Relaxed structures from a DFT study of N on O's site in a stack of amorphous HfO2 between Ru(0001) electrodes

They can include metastable forms and reference structures, such as a clean host or a free molecule. Learned potentials proposed many of the starting structures, and made any amorphous part.

A periodic cell (Hf43NO85Ru75), relaxed in r2SCAN:
204
Lattice="9.7515 0 0 0.3751 9.7442 0 0.8912 0.2495 27.3937" pbc="T T T"
Ru 9.558 0.376 0.027
Ru 2.4 1.059 0.005
Ru 7.661 2.333 0.031
Ru 3.095 3.538 0.001
Ru 5.852 4.216 0.013
Ru 2.034 8.177 0.003
Ru 0.482 2.918 0.088
Ru 8.388 4.855 0.081
Ru 3.914 0.522 2.017
Ru 6.54 1.185 2.013
Ru 4.655 3.14 2.037
Ru 2.796 5.113 1.976
Ru 5.404 5.771 1.996
Ru 8.034 6.402 2.034
Ru 0.92 7.029 2.014
Ru 3.556 7.691 1.992
Ru 6.171 8.345 1.969
Ru 8.782 8.987 2.031
Ru 9.17 1.825 2.114
Ru 2.012 2.491 2.146
Ru 7.288 3.773 2.135
Ru 9.927 4.44 2.104
Ru 1.663 9.624 2.051
Ru 9.526 0.305 4.215
Ru 2.428 0.954 4.194
Ru 5.047 1.602 4.175
Ru 7.659 2.237 4.203
Ru 0.528 2.918 4.219
Ru 3.157 3.61 4.171
Ru 5.768 4.261 4.161
Ru 8.417 4.892 4.193
Ru 1.308 5.538 4.193
Ru 3.916 6.176 4.173
Ru 6.532 6.831 4.172
Ru 9.172 7.477 4.186
Ru 2.042 8.117 4.195
Ru 4.674 8.769 4.171
Ru 7.279 9.408 4.177
Ru 3.904 0.505 6.334
Ru 6.535 1.173 6.348
Ru 9.15 1.819 6.342
Ru 2.047 2.475 6.298
Ru 4.662 3.136 6.267
Ru 7.255 3.764 6.281
Ru 9.909 4.434 6.308
Ru 2.786 5.093 6.322
Ru 5.409 5.734 6.344
Ru 8.036 6.364 6.325
Ru 3.543 7.681 6.318
Ru 6.14 8.329 6.349
Ru 1.643 9.628 6.344
Ru 0.905 7.037 6.351
Ru 8.757 8.975 6.369
Ru 0.616 2.888 8.348
Ru 3.21 3.576 8.287
Ru 5.759 4.195 8.347
Ru 8.403 4.777 8.329
Ru 2.395 0.979 8.439
Ru 5.041 1.682 8.362
Ru 7.602 2.302 8.375
Ru 1.272 5.492 8.439
Ru 6.585 6.829 8.41
Ru 9.158 7.41 8.379
Ru 2.044 8.145 8.362
Ru 4.596 8.76 8.413
Ru 7.18 9.465 8.43
Ru 9.49 0.229 8.478
Ru 3.891 6.141 8.499
O 1.607 2.055 10.117
O 8.731 3.477 10.197
O 7.518 7.035 10.344
O 6.414 0.221 10.489
O 1.227 5.266 10.579
O 3.698 5.894 10.725
O 9.148 0.168 10.762
Hf 2.083 7.25 10.92
Hf 8.827 5.467 10.971
Hf 2.758 3.728 11.1
Hf 5.653 6.252 11.176
Hf 4.458 0.194 11.276
Hf 9.636 2.035 11.254
O 4.089 2.146 11.543
O 9.828 7.342 11.544
Hf 8.058 8.699 11.541
O 6.953 4.829 11.62
O 2.985 9.005 11.7
O 5.795 8.142 11.9
O 1.216 3.179 12.25
O 3.529 4.203 12.877
O 9.131 4.868 12.923
O 2.182 6.875 12.984
O 7.912 7.043 13.115
O 5.367 5.99 13.202
O 9.131 1.778 13.276
O 4.504 0.333 13.367
O 7.594 9.488 13.386
O 6.28 3.092 13.733
Hf 9.992 6.629 13.674
Hf 4.4 2.487 13.774
Hf 7.195 4.834 13.778
Hf 2.794 9.258 13.801
O 2.284 1.537 13.899
Hf 6.157 7.972 14.001
Hf 3.49 5.825 14.249
Hf 0.847 2.891 14.286
O 10.526 8.728 14.275
O 4.137 7.82 14.398
O 1.451 4.924 14.453
Hf 8.279 0.692 14.826
O 4.267 4.261 15.248
O 8.581 3.979 15.347
O 6.666 6.291 15.259
O 9.653 6.623 15.618
O 4.41 1.812 15.741
O 9.848 1.557 15.891
O 6.167 8.816 15.908
O 2.665 9.393 15.947
O 2.534 6.579 16.141
O 7.184 1.584 16.219
O 1.885 3.113 16.18
O 8.833 9.044 16.33
Hf 0.973 8.261 16.425
Hf 1.054 5.078 16.503
Hf 4.522 9.799 16.687
Hf 4.041 3.479 17.033
Hf 7.844 3.358 17.131
Hf 6.273 6.966 17.099
Hf 0.976 1.91 17.703
N 4.945 5.506 17.662
O 4.444 8.031 17.745
Hf 7.447 0.172 17.881
O 9.76 3.898 17.88
O 7.557 5.301 17.914
O 2.582 4.56 17.962
O 10.573 6.635 17.975
O 3.089 1.561 18.119
O 1.023 9.574 18.1
O 5.499 0.559 18.182
O 5.869 3.153 18.165
Hf 3.189 6.504 18.283
O 8.52 1.873 18.424
O 7.352 8.013 18.485
Hf 5.942 4.824 19.307
Hf 9.363 5.593 19.427
Hf 4.401 0.985 19.817
O 2.464 7.634 19.858
O 8.502 9.752 20.028
O 4.163 5.903 20.103
Hf 10.738 8.972 20.097
O 10.348 1.502 20.348
O 8.247 3.935 20.297
O 1.25 4.948 20.314
O 7.338 6.118 20.265
O 9.449 7.433 20.354
O 5.518 8.85 20.457
Hf 7.391 8.1 20.7
O 3.191 9.768 20.676
O 6.138 1.609 20.801
Hf 8.321 1.964 20.8
O 3.549 2.646 20.82
O 5.512 4.28 21.299
Hf 4 7.748 21.286
Hf 2.833 4.589 21.35
Hf 1.908 1.356 22.003
Hf 7.327 5.072 22.073
O 5.973 6.885 22.146
O 1.23 9.172 22.148
Hf 5.309 2.599 22.383
O 2.841 6.327 22.412
O 7.432 3.063 22.513
O 1.619 3.346 22.517
O 8.96 1.273 22.728
O 7.759 8.579 22.733
O 3.969 1.159 22.817
O 9.025 5.77 22.777
O 4.112 8.363 23.285
O 3.897 3.935 23.496
Hf 9.469 9.097 23.554
O 1.728 1.246 24.073
O 6.702 5.202 24.06
Hf 6.193 7.456 24.091
Hf 2.741 7.038 24.31
Hf 8.102 2.274 24.363
O 6.037 2.449 24.413
O 10.452 7.529 24.429
Hf 1.946 3.257 24.533
O 9.56 3.626 24.595
Hf 3.677 0.374 24.665
Hf 9.373 5.786 24.705
Hf 5.209 4.282 25.026
O 1.81 5.319 25.005
O 8.45 0.426 25.142
O 4.608 6.36 25.061
O 7.903 7.219 25.172
O 5.75 9.13 25.192
O 2.818 8.721 25.419
O 3.612 2.378 25.561
Ru 2.117 5.697 27.298
Ru 4.795 6.399 27.281
Ru 7.508 7.072 27.276
Ru 5.6 9.051 27.301
Ru 8.255 9.738 27.293
Ru 5.993 1.921 27.372
Ru 10.076 7.702 27.383

A periodic cell (Hf43O86Ru75, net moment 1.5 μB), relaxed in HSE06:
204
Lattice="9.7515 0 0 0.3751 9.7442 0 0.8912 0.2495 27.3937" pbc="T T T"
Ru 4.996 1.632 0.01
Ru 3.01 3.476 0.037
Ru 9.491 0.326 0.092
Ru 2.319 0.948 0.093
Ru 7.582 2.283 0.096
Ru 5.765 4.149 0.062
Ru 8.325 4.78 0.122
Ru 9.093 7.377 0.064
Ru 1.954 8.128 0.054
Ru 0.427 2.823 0.168
Ru 2.718 5.062 2.009
Ru 5.333 5.715 2.023
Ru 3.478 7.634 2.031
Ru 6.103 8.285 2.025
Ru 3.848 0.478 2.066
Ru 6.461 1.124 2.05
Ru 4.591 3.091 2.053
Ru 9.853 4.396 2.141
Ru 7.956 6.337 2.073
Ru 0.842 6.976 2.055
Ru 8.701 8.92 2.076
Ru 1.606 9.585 2.085
Ru 9.092 1.782 2.151
Ru 1.962 2.43 2.179
Ru 7.217 3.716 2.166
Ru 9.454 0.252 4.223
Ru 2.366 0.897 4.214
Ru 4.981 1.557 4.188
Ru 7.589 2.185 4.216
Ru 0.463 2.87 4.222
Ru 3.097 3.581 4.18
Ru 5.701 4.222 4.164
Ru 8.359 4.835 4.21
Ru 1.254 5.497 4.198
Ru 3.856 6.115 4.184
Ru 6.461 6.776 4.19
Ru 9.109 7.419 4.213
Ru 1.96 8.068 4.212
Ru 4.61 8.724 4.189
Ru 7.207 9.365 4.195
Ru 3.838 0.45 6.335
Ru 6.472 1.124 6.337
Ru 9.095 1.772 6.335
Ru 1.986 2.437 6.283
Ru 4.596 3.1 6.259
Ru 7.188 3.728 6.286
Ru 9.845 4.397 6.319
Ru 2.721 5.055 6.318
Ru 5.35 5.692 6.341
Ru 7.974 6.311 6.319
Ru 3.475 7.643 6.304
Ru 6.065 8.281 6.341
Ru 1.578 9.584 6.332
Ru 0.841 6.993 6.355
Ru 8.691 8.932 6.366
Ru 4.988 1.658 8.317
Ru 7.514 2.254 8.326
Ru 0.584 2.862 8.315
Ru 3.147 3.546 8.252
Ru 5.688 4.154 8.321
Ru 8.363 4.682 8.341
Ru 1.984 8.108 8.338
Ru 9.447 0.206 8.449
Ru 2.315 0.953 8.408
Ru 1.227 5.467 8.422
Ru 6.548 6.799 8.402
Ru 9.066 7.382 8.367
Ru 4.532 8.727 8.404
Ru 7.104 9.431 8.401
Ru 3.83 6.102 8.469
O 1.576 2.091 10.093
O 8.729 3.549 10.211
O 7.624 7.091 10.263
O 6.428 0.268 10.464
O 1.236 5.304 10.572
O 9.156 0.207 10.741
O 3.696 5.909 10.708
Hf 2.101 7.28 10.897
Hf 8.883 5.523 10.956
Hf 2.729 3.756 11.068
Hf 5.654 6.299 11.065
Hf 4.464 0.212 11.179
Hf 9.632 2.079 11.228
O 4.056 2.164 11.534
Hf 8.083 8.746 11.496
O 6.972 4.92 11.587
O 9.886 7.375 11.62
O 2.997 9.013 11.672
O 5.832 8.166 11.832
O 1.188 3.219 12.252
O 3.481 4.248 12.871
O 9.168 4.935 12.929
O 5.337 6.062 13.149
O 2.21 6.997 13.093
O 7.952 7.091 13.092
O 4.456 0.334 13.298
O 9.145 1.783 13.294
O 7.611 9.511 13.372
Hf 4.342 2.481 13.695
O 6.207 3.108 13.66
Hf 7.192 4.8 13.687
Hf 10 6.68 13.742
Hf 2.821 9.3 13.761
O 2.239 1.578 13.875
Hf 6.191 7.944 13.919
Hf 0.809 2.968 14.302
Hf 3.546 5.859 14.254
O 10.433 8.776 14.372
O 4.228 7.935 14.55
O 1.453 5.02 14.558
Hf 8.392 0.61 14.807
O 8.579 3.919 15.225
O 4.209 4.236 15.248
O 6.76 6.201 15.157
O 4.368 1.638 15.667
O 9.548 6.637 15.791
O 9.869 1.592 15.936
O 6.401 8.675 15.867
O 2.675 9.479 15.855
O 2.58 6.777 16.13
O 7.297 1.552 16.208
O 1.924 3.15 16.236
Hf 1.117 8.346 16.526
O 8.84 8.951 16.467
Hf 4.647 9.513 16.475
Hf 1.335 5.147 16.643
Hf 7.559 7.09 16.766
Hf 4.024 3.197 16.936
Hf 7.948 3.389 17.03
O 5.933 3.604 17.69
O 5.357 6.529 17.699
Hf 0.999 1.954 17.778
O 3.077 4.818 17.804
O 9.926 3.955 17.904
O 7.856 5.377 17.865
Hf 7.472 0.304 17.952
O 5.498 0.675 17.988
O 1.031 6.698 18.062
O 3.864 8.783 18.138
O 3.024 1.828 18.239
O 1.057 9.645 18.166
Hf 3.363 6.819 18.378
O 8.522 1.991 18.474
O 7.501 8.135 18.519
Hf 6.028 5.202 19.021
Hf 4.338 0.793 19.667
Hf 9.596 5.531 19.679
O 4.299 6.022 20.059
O 2.46 7.593 20.05
O 8.634 9.778 20.075
O 7.367 6.16 20.247
Hf 1.045 9.034 20.216
O 1.545 4.847 20.307
O 8.513 3.965 20.404
O 9.526 7.45 20.436
O 5.544 8.751 20.415
O 10.41 1.57 20.456
O 6.141 1.447 20.644
O 5.699 4.071 20.682
Hf 7.482 8.133 20.709
Hf 8.362 2.015 20.83
O 3.218 9.744 20.813
O 3.611 2.489 20.899
Hf 3.17 4.563 21.351
Hf 4.034 7.772 21.41
Hf 7.064 5.045 22.007
Hf 2.031 1.445 22.104
Hf 5.334 2.446 22.238
O 5.907 6.858 22.207
O 1.237 9.284 22.237
O 7.327 3.037 22.477
O 8.895 5.699 22.549
O 2.946 6.256 22.462
O 2.01 3.444 22.739
O 8.872 1.286 22.773
O 7.739 8.577 22.76
O 3.991 1.164 23.024
O 4.755 4.249 22.954
O 4.084 8.34 23.401
Hf 9.449 9.116 23.598
O 6.948 5.333 24.122
O 1.736 1.283 24.189
O 10.381 7.416 24.163
Hf 6.18 7.458 24.168
Hf 7.999 2.231 24.385
O 5.999 2.372 24.449
Hf 2.655 6.909 24.356
O 9.371 3.677 24.525
Hf 9.128 5.793 24.485
Hf 3.56 0.24 24.782
Hf 1.655 3.252 24.782
Hf 5.335 4.29 24.972
O 1.616 5.333 25.123
O 4.608 6.301 25.095
O 8.457 0.429 25.209
O 7.918 7.345 25.242
O 5.683 9.083 25.301
O 3.57 3.477 25.369
O 2.653 8.588 25.453
Ru 4.723 6.348 27.324
Ru 7.449 7.022 27.329
Ru 2.018 5.65 27.361
Ru 5.512 9.005 27.369
Ru 8.175 9.687 27.354

A periodic cell (Hf43NO85Ru75), relaxed in HSE06:
204
Lattice="9.7515 0 0 0.3751 9.7442 0 0.8912 0.2495 27.3937" pbc="T T T"
Ru 4.934 1.595 0.018
Ru 9.437 0.287 0.093
Ru 2.272 0.912 0.113
Ru 7.532 2.238 0.107
Ru 2.958 3.431 0.057
Ru 5.709 4.111 0.07
Ru 8.276 4.734 0.13
Ru 9.041 7.343 0.058
Ru 1.913 8.095 0.06
Ru 0.377 2.787 0.179
Ru 2.668 5.023 2.017
Ru 5.281 5.672 2.04
Ru 3.424 7.594 2.039
Ru 6.045 8.245 2.038
Ru 3.798 0.436 2.076
Ru 6.407 1.086 2.054
Ru 4.536 3.054 2.063
Ru 7.902 6.302 2.072
Ru 0.791 6.936 2.055
Ru 8.645 8.879 2.074
Ru 1.55 9.543 2.09
Ru 9.035 1.744 2.154
Ru 1.908 2.396 2.183
Ru 7.157 3.678 2.169
Ru 9.799 4.358 2.155
Ru 9.392 0.209 4.212
Ru 2.311 0.852 4.203
Ru 4.922 1.525 4.193
Ru 7.53 2.15 4.221
Ru 0.399 2.838 4.214
Ru 3.049 3.539 4.197
Ru 5.639 4.168 4.176
Ru 8.296 4.796 4.213
Ru 1.206 5.454 4.199
Ru 3.795 6.069 4.196
Ru 6.411 6.733 4.197
Ru 9.05 7.384 4.212
Ru 1.911 8.025 4.212
Ru 4.548 8.687 4.195
Ru 7.154 9.322 4.191
Ru 1.91 2.381 6.244
Ru 3.773 0.415 6.335
Ru 6.41 1.082 6.335
Ru 9.032 1.731 6.327
Ru 4.535 3.081 6.316
Ru 7.121 3.689 6.304
Ru 9.788 4.367 6.317
Ru 7.919 6.271 6.31
Ru 0.785 6.95 6.341
Ru 3.42 7.593 6.311
Ru 6.013 8.241 6.335
Ru 1.524 9.538 6.323
Ru 2.676 5.006 6.368
Ru 5.298 5.649 6.359
Ru 8.644 8.895 6.358
Ru 4.949 1.602 8.325
Ru 7.45 2.198 8.321
Ru 0.475 2.842 8.273
Ru 3.022 3.419 8.323
Ru 5.655 4.114 8.346
Ru 1.939 8.071 8.324
Ru 9.407 0.182 8.446
Ru 2.277 0.861 8.373
Ru 8.319 4.634 8.354
Ru 1.196 5.465 8.419
Ru 6.506 6.764 8.4
Ru 8.994 7.354 8.367
Ru 4.487 8.685 8.393
Ru 7.073 9.389 8.388
Ru 3.804 6.077 8.469
O 1.781 2.356 9.876
O 8.832 3.592 10.232
O 7.695 7.125 10.214
O 6.488 0.304 10.422
O 1.305 5.355 10.555
O 9.237 0.281 10.701
O 3.765 5.942 10.718
Hf 2.178 7.349 10.9
Hf 8.96 5.577 10.966
Hf 2.884 3.901 11.111
Hf 5.731 6.345 11.091
Hf 4.54 0.277 11.216
Hf 9.792 2.138 11.181
O 4.138 2.243 11.502
Hf 8.169 8.789 11.463
O 7.047 4.952 11.569
O 9.974 7.448 11.564
O 3.06 9.097 11.656
O 5.917 8.218 11.82
O 1.344 3.249 12.206
O 3.606 4.304 12.905
O 9.277 4.959 12.911
O 8.039 7.116 12.989
O 5.411 6.12 13.144
O 2.315 7.03 13.061
O 9.233 1.868 13.202
O 4.559 0.413 13.274
O 7.7 9.544 13.334
Hf 4.435 2.523 13.721
O 6.301 3.138 13.656
Hf 7.294 4.83 13.673
Hf 10.103 6.735 13.722
Hf 2.853 9.348 13.775
O 2.314 1.623 13.858
Hf 6.301 7.989 13.916
Hf 0.892 3.033 14.266
Hf 3.635 5.925 14.303
O 10.534 8.84 14.268
O 1.577 5.052 14.511
O 4.308 8.013 14.527
Hf 8.449 0.703 14.768
O 6.88 6.264 15.086
O 8.643 3.99 15.211
O 4.326 4.286 15.266
O 4.401 1.671 15.672
O 9.771 6.697 15.704
O 9.923 1.688 15.863
O 6.426 8.749 15.862
O 2.692 9.512 15.86
O 2.697 6.793 16.145
O 7.326 1.633 16.154
O 1.984 3.199 16.19
O 8.947 9.11 16.358
Hf 1.11 8.36 16.514
Hf 4.655 9.55 16.497
Hf 1.366 5.204 16.601
Hf 4.059 3.248 16.945
Hf 7.098 7.028 16.941
Hf 7.985 3.437 17.02
Hf 1.043 1.992 17.709
O 5.959 3.58 17.735
N 5.37 6.545 17.72
O 3.065 4.822 17.822
Hf 7.548 0.344 17.866
O 9.962 3.985 17.858
O 7.861 5.365 17.921
O 5.552 0.671 17.989
O 1.053 6.738 18.037
O 3.051 1.847 18.215
O 3.863 8.862 18.187
O 1.062 9.693 18.161
O 8.568 2.027 18.44
Hf 3.388 6.827 18.377
O 7.622 8.208 18.511
Hf 6.01 5.151 19.096
Hf 4.338 0.748 19.64
Hf 9.562 5.567 19.605
O 4.252 5.949 20.101
O 2.474 7.595 20.061
O 8.68 9.821 20.082
Hf 1.067 9.046 20.2
O 1.48 4.855 20.3
O 7.362 6.196 20.276
O 8.517 3.994 20.424
O 9.539 7.461 20.426
O 5.539 8.693 20.413
O 10.412 1.581 20.512
O 6.128 1.402 20.666
Hf 7.515 8.197 20.662
Hf 8.381 2.033 20.84
O 5.743 4.042 20.761
O 3.223 9.736 20.831
O 3.588 2.5 20.901
Hf 3.072 4.555 21.363
Hf 4.03 7.732 21.424
Hf 7.117 5.058 22.028
Hf 2.028 1.423 22.114
Hf 5.317 2.449 22.218
O 1.228 9.259 22.249
O 5.841 6.779 22.264
O 7.321 3.039 22.503
O 2.875 6.258 22.484
O 8.922 5.704 22.631
O 7.729 8.532 22.748
O 8.851 1.277 22.787
O 1.927 3.424 22.751
O 3.982 1.155 23.028
O 4.63 4.202 22.996
O 4.074 8.321 23.423
Hf 9.431 9.101 23.582
O 6.915 5.29 24.148
O 1.725 1.26 24.207
Hf 6.126 7.417 24.182
O 10.334 7.432 24.288
Hf 7.965 2.208 24.386
Hf 2.611 6.904 24.372
O 5.967 2.35 24.462
O 9.328 3.655 24.598
Hf 9.094 5.779 24.555
Hf 3.561 0.231 24.775
Hf 1.617 3.227 24.775
Hf 5.266 4.254 24.942
O 1.596 5.31 25.146
O 4.56 6.273 25.119
O 8.423 0.402 25.21
O 7.847 7.299 25.298
O 5.664 9.061 25.324
O 3.524 3.408 25.407
O 2.654 8.583 25.472
Ru 4.676 6.312 27.336
Ru 8.124 9.647 27.349
Ru 1.976 5.612 27.364
Ru 7.39 6.98 27.353
Ru 5.46 8.964 27.383

A periodic cell (Hf43NO85Ru75, net moment 0.7 μB), relaxed in HSE06:
204
Lattice="9.7515 0 0 0.3751 9.7442 0 0.8912 0.2495 27.3937" pbc="T T T"
Ru 4.94 1.595 0.021
Ru 9.43 0.285 0.096
Ru 2.255 0.925 0.114
Ru 7.532 2.238 0.11
Ru 2.961 3.435 0.062
Ru 5.707 4.114 0.069
Ru 8.273 4.745 0.132
Ru 9.041 7.346 0.061
Ru 1.911 8.09 0.059
Ru 0.382 2.786 0.182
Ru 2.667 5.026 2.02
Ru 5.281 5.674 2.04
Ru 3.424 7.596 2.04
Ru 6.042 8.249 2.035
Ru 3.797 0.437 2.074
Ru 6.405 1.09 2.056
Ru 4.535 3.058 2.066
Ru 7.902 6.305 2.072
Ru 0.792 6.94 2.059
Ru 8.643 8.884 2.078
Ru 1.545 9.539 2.084
Ru 9.035 1.745 2.153
Ru 1.907 2.402 2.183
Ru 7.156 3.684 2.169
Ru 9.797 4.359 2.157
Ru 9.392 0.214 4.214
Ru 2.308 0.854 4.201
Ru 4.921 1.525 4.193
Ru 7.53 2.154 4.222
Ru 0.398 2.84 4.217
Ru 3.046 3.542 4.2
Ru 5.638 4.17 4.177
Ru 8.293 4.799 4.214
Ru 1.204 5.454 4.199
Ru 3.795 6.072 4.197
Ru 6.409 6.734 4.197
Ru 9.049 7.39 4.212
Ru 1.913 8.027 4.215
Ru 4.544 8.691 4.196
Ru 7.154 9.325 4.191
Ru 1.908 2.381 6.247
Ru 3.77 0.42 6.333
Ru 6.409 1.086 6.333
Ru 9.031 1.735 6.328
Ru 4.534 3.083 6.315
Ru 7.12 3.692 6.305
Ru 9.784 4.369 6.315
Ru 7.919 6.275 6.308
Ru 0.785 6.954 6.34
Ru 3.42 7.595 6.312
Ru 6.01 8.243 6.337
Ru 1.524 9.54 6.323
Ru 2.675 5.007 6.369
Ru 5.297 5.652 6.361
Ru 8.644 8.898 6.358
Ru 4.948 1.603 8.324
Ru 7.449 2.198 8.323
Ru 0.473 2.846 8.275
Ru 3.019 3.42 8.324
Ru 5.65 4.116 8.346
Ru 1.937 8.071 8.325
Ru 9.409 0.182 8.446
Ru 2.274 0.865 8.373
Ru 8.317 4.639 8.355
Ru 1.196 5.467 8.418
Ru 6.505 6.767 8.4
Ru 8.989 7.358 8.368
Ru 4.488 8.685 8.391
Ru 7.072 9.39 8.384
Ru 3.804 6.081 8.47
O 1.781 2.357 9.876
O 8.835 3.594 10.23
O 7.697 7.126 10.213
O 6.487 0.305 10.421
O 1.305 5.355 10.555
O 9.237 0.282 10.701
O 3.765 5.942 10.718
Hf 2.178 7.349 10.898
Hf 8.961 5.578 10.965
Hf 2.885 3.901 11.11
Hf 5.731 6.346 11.088
Hf 4.539 0.276 11.213
Hf 9.792 2.138 11.18
O 4.138 2.242 11.501
Hf 8.169 8.79 11.461
O 7.048 4.954 11.568
O 9.975 7.448 11.566
O 3.06 9.096 11.655
O 5.918 8.218 11.819
O 1.345 3.248 12.205
O 3.606 4.303 12.906
O 9.278 4.958 12.91
O 8.039 7.115 12.989
O 5.411 6.12 13.143
O 2.316 7.03 13.062
O 9.233 1.868 13.201
O 4.559 0.413 13.272
O 7.7 9.543 13.334
Hf 4.436 2.522 13.718
O 6.302 3.138 13.655
Hf 7.294 4.831 13.671
Hf 10.103 6.735 13.721
Hf 2.854 9.348 13.774
O 2.314 1.623 13.857
Hf 6.301 7.989 13.915
Hf 0.893 3.033 14.263
Hf 3.636 5.925 14.302
O 10.535 8.84 14.269
O 1.578 5.052 14.51
O 4.308 8.013 14.528
Hf 8.45 0.704 14.765
O 6.881 6.264 15.086
O 8.643 3.991 15.211
O 4.328 4.288 15.267
O 4.403 1.672 15.671
O 9.771 6.696 15.703
O 9.923 1.689 15.862
O 6.425 8.747 15.863
O 2.692 9.513 15.86
O 2.698 6.793 16.146
O 7.326 1.633 16.154
O 1.986 3.199 16.188
O 8.948 9.111 16.357
Hf 1.111 8.36 16.512
Hf 4.655 9.551 16.496
Hf 1.366 5.203 16.599
Hf 4.061 3.248 16.943
Hf 7.097 7.026 16.941
Hf 7.985 3.436 17.019
Hf 1.045 1.99 17.706
O 5.96 3.578 17.739
N 5.37 6.54 17.722
O 3.064 4.821 17.821
Hf 7.548 0.343 17.865
O 9.963 3.983 17.857
O 7.862 5.364 17.921
O 5.552 0.671 17.989
O 1.051 6.736 18.036
O 3.053 1.845 18.212
O 3.866 8.859 18.186
O 1.064 9.691 18.161
O 8.569 2.025 18.439
Hf 3.39 6.825 18.374
O 7.622 8.207 18.509
Hf 6.012 5.149 19.099
Hf 4.339 0.748 19.639
Hf 9.566 5.567 19.603
O 4.253 5.948 20.1
O 2.475 7.592 20.059
O 8.681 9.819 20.081
Hf 1.069 9.045 20.199
O 1.481 4.852 20.299
O 7.365 6.196 20.277
O 8.516 3.994 20.424
O 9.541 7.459 20.425
O 5.54 8.693 20.414
O 10.412 1.578 20.513
O 6.129 1.404 20.662
Hf 7.517 8.198 20.66
Hf 8.382 2.031 20.839
O 5.74 4.046 20.77
O 3.222 9.733 20.827
O 3.588 2.499 20.899
Hf 3.073 4.554 21.365
Hf 4.031 7.729 21.422
Hf 7.127 5.057 22.029
Hf 2.028 1.42 22.112
Hf 5.319 2.45 22.217
O 1.229 9.255 22.25
O 5.84 6.772 22.266
O 7.323 3.038 22.502
O 2.875 6.259 22.483
O 8.928 5.703 22.639
O 1.922 3.42 22.748
O 7.731 8.527 22.746
O 8.849 1.272 22.786
O 3.986 1.148 23.018
O 4.612 4.192 23.003
O 4.076 8.321 23.422
Hf 9.431 9.097 23.582
O 6.912 5.279 24.149
O 1.732 1.256 24.206
Hf 6.126 7.408 24.183
O 10.333 7.43 24.301
Hf 7.964 2.204 24.385
Hf 2.61 6.905 24.372
O 5.967 2.346 24.458
O 9.33 3.648 24.604
Hf 9.094 5.774 24.564
Hf 3.57 0.225 24.764
Hf 1.62 3.223 24.772
Hf 5.259 4.248 24.944
O 1.609 5.302 25.142
O 4.557 6.267 25.116
O 8.423 0.399 25.208
O 7.845 7.292 25.298
O 5.668 9.057 25.322
O 3.529 3.366 25.416
O 2.661 8.585 25.471
Ru 4.675 6.313 27.336
Ru 1.974 5.612 27.362
Ru 7.389 6.979 27.356
Ru 5.463 8.964 27.379
Ru 8.12 9.647 27.356
